Relaxed structures from a DFT study of the reaction GeH4(g) → GeH3* + H* (dissociative adsorption) at the two atoms of one dimer (bare Si and bare Si) on clean Si0.25Ge0.75(001)-2×1

They can include metastable forms and reference structures, such as a clean host or a free molecule. Learned potentials proposed many of the starting structures, and made any amorphous part.

A slab (Ge84H36Si29), relaxed in r2SCAN+rVV10 with the first 64 atoms held:
149
Lattice="15.8444 0 0 0 15.8444 0 0 0 25" pbc="T T F"
H 1.981 0.81 6
H 5.942 0.81 6
H 9.903 0.81 6
H 13.864 0.81 6
H 1.981 3.152 6
H 5.942 3.152 6
H 9.903 3.152 6
H 13.864 3.152 6
H 1.981 4.771 6
H 5.942 4.809 6.032
H 9.903 4.771 6
H 13.864 4.771 6
H 1.981 7.113 6
H 5.942 7.075 6.032
H 9.903 7.113 6
H 13.864 7.113 6
H 1.981 8.732 6
H 5.942 8.732 6
H 9.903 8.732 6
H 13.864 8.77 6.032
H 13.864 11.036 6.032
H 1.981 11.074 6
H 5.942 11.074 6
H 9.903 11.074 6
H 1.981 12.731 6.032
H 5.942 12.731 6.032
H 9.903 12.693 6
H 13.864 12.693 6
H 1.981 14.997 6.032
H 5.942 14.997 6.032
H 9.903 15.035 6
H 13.864 15.035 6
Ge 1.981 1.981 7
Ge 5.942 1.981 7
Ge 9.903 1.981 7
Ge 13.864 1.981 7
Ge 1.981 5.942 7
Si 5.942 5.942 7
Ge 9.903 5.942 7
Ge 13.864 5.942 7
Ge 1.981 9.903 7
Ge 5.942 9.903 7
Ge 9.903 9.903 7
Si 13.864 9.903 7
Si 1.981 13.864 7
Si 5.942 13.864 7
Ge 9.903 13.864 7
Ge 13.864 13.864 7
Ge 0 1.981 8.401
Ge 3.961 1.981 8.401
Si 7.922 1.981 8.401
Ge 11.883 1.981 8.401
Ge 0 5.942 8.401
Si 3.961 5.942 8.401
Ge 7.922 5.942 8.401
Ge 11.883 5.942 8.401
Ge 0 9.903 8.401
Ge 3.961 9.903 8.401
Ge 7.922 9.903 8.401
Si 11.883 9.903 8.401
Ge 0 13.864 8.401
Ge 3.961 13.864 8.401
Si 7.922 13.864 8.401
Ge 11.883 13.864 8.401
Si 7.904 0.002 9.716
Si 11.908 11.86 9.735
Ge 3.99 0 9.819
Ge 11.968 0.001 9.823
Si 15.827 0.003 9.794
Ge 7.845 3.934 9.787
Ge 3.978 3.995 9.789
Ge 11.891 3.957 9.821
Ge 15.761 3.964 9.812
Ge 0.024 7.922 9.826
Ge 3.994 7.894 9.797
Ge 7.917 7.919 9.816
Ge 11.953 7.944 9.781
Ge 3.945 11.881 9.822
Ge 7.882 11.911 9.789
Si 15.817 11.881 9.778
Ge 9.849 3.936 11.122
Ge 1.942 3.985 11.109
Ge 9.953 7.943 11.134
Si 2.023 7.965 11.126
Si 1.919 11.855 11.086
Ge 9.935 11.881 11.086
Si 1.964 15.832 11.066
Ge 9.883 15.797 11.067
Ge 13.841 11.886 11.203
Ge 6.008 0 11.254
Si 13.932 0.026 11.258
Ge 13.823 3.932 11.339
Ge 5.909 3.969 11.318
Ge 5.961 7.918 11.294
Ge 13.9 7.918 11.293
Ge 5.921 11.899 11.296
Ge 1.975 1.946 12.442
Si 1.98 9.922 12.416
Si 9.921 9.925 12.443
Si 9.879 13.849 12.435
Ge 1.985 13.851 12.418
Ge 9.875 1.926 12.493
Ge 9.915 5.924 12.502
Ge 1.974 5.999 12.5
Si 13.861 1.927 12.698
Ge 5.957 9.906 12.741
Ge 13.853 9.922 12.718
Ge 13.857 13.893 12.665
Ge 5.909 1.967 12.756
Ge 13.892 5.944 12.785
Ge 5.971 5.959 12.787
Ge 5.967 13.882 12.764
Si 3.826 1.848 14.005
Ge 11.821 1.851 14.025
Ge 0.044 2.085 14.022
Ge 3.831 9.823 14.002
Ge 11.75 9.769 14.029
Ge 0.125 9.966 13.993
Ge 8.092 10.025 13.993
Ge 0.075 13.708 14.035
Si 8.078 13.773 13.982
Si 3.862 14.038 13.99
Ge 11.751 14.025 13.976
Ge 7.974 2.073 14.14
Si 0.1 5.822 14.078
Ge 8.061 5.864 14.116
Ge 3.884 6.078 14.115
Ge 11.81 6.11 14.117
Si 0.965 7.865 14.74
Ge 2.97 3.935 14.832
Ge 10.857 11.911 14.796
Ge 2.981 11.968 14.797
Ge 0.981 15.826 14.829
Si 8.924 15.833 14.762
Ge 10.942 3.97 14.871
Si 8.926 7.958 14.937
Si 8.555 11.937 15.462
Ge 3.381 0.009 15.583
Ge 0.579 3.961 15.626
Ge 3.231 7.978 15.642
Si 11.238 7.968 15.606
Ge 0.613 11.838 15.647
Ge 11.22 15.842 15.633
Ge 8.56 3.965 15.723
H 6.103 9.186 16.434
H 8.304 8.053 16.645
H 6.255 6.702 16.947
Ge 6.8 8.091 17.212
H 6.98 8.409 18.686
